Relaxed crystal structures

Zr3TiN4 (R-3m), relaxed in PBEsol:
{"group": "R-3m", "cell": {"a": 3.164, "c": 30.931}, "sites": [["Zr", "3a", 0, 0, 0], ["Zr", "6c", 0, 0, 0.2471], ["Ti", "3b", 0, 0, 0.5], ["N", "6c", 0, 0, 0.129], ["N", "6c", 0, 0, 0.3766]]}

Er3ZrN4 (Cmmm), relaxed in r2SCAN:
{"group": "Cmmm", "cell": {"a": 6.723, "b": 9.479, "c": 3.352}, "sites": [["Er", "2a", 0, 0, 0], ["Er", "4f", 0.25, 0.25, 0.5], ["Zr", "2b", 0.5, 0, 0], ["N", "4h", 0.2604, 0, 0.5], ["N", "4i", 0, 0.2567, 0]]}

LaHf3N4 (R-3m), relaxed in r2SCAN:
{"group": "R-3m", "cell": {"a": 3.257, "c": 33.758}, "sites": [["Hf", "3a", 0, 0, 0], ["Hf", "6c", 0, 0, 0.2548], ["La", "3b", 0, 0, 0.5], ["N", "6c", 0, 0, 0.1111], ["N", "6c", 0, 0, 0.3716]]}

ScHf3N4 (R-3m), relaxed in r2SCAN:
{"group": "R-3m", "cell": {"a": 3.194, "c": 31.314}, "sites": [["Hf", "3a", 0, 0, 0], ["Hf", "6c", 0, 0, 0.2496], ["Sc", "3b", 0, 0, 0.5], ["N", "6c", 0, 0, 0.1244], ["N", "6c", 0, 0, 0.3753]]}

ScZr3N4 (C2/m), relaxed in r2SCAN:
{"group": "C2/m", "cell": {"a": 10.716, "b": 3.223, "c": 5.588, "beta": 100.09}, "sites": [["Sc", "2a", 0, 0, 0], ["Zr", "2d", 0, 0.5, 0.5], ["Zr", "4i", 0.2518, 0, 0.7517], ["N", "4i", 0.1242, 0, 0.3724], ["N", "4i", 0.6238, 0, 0.8756]]}
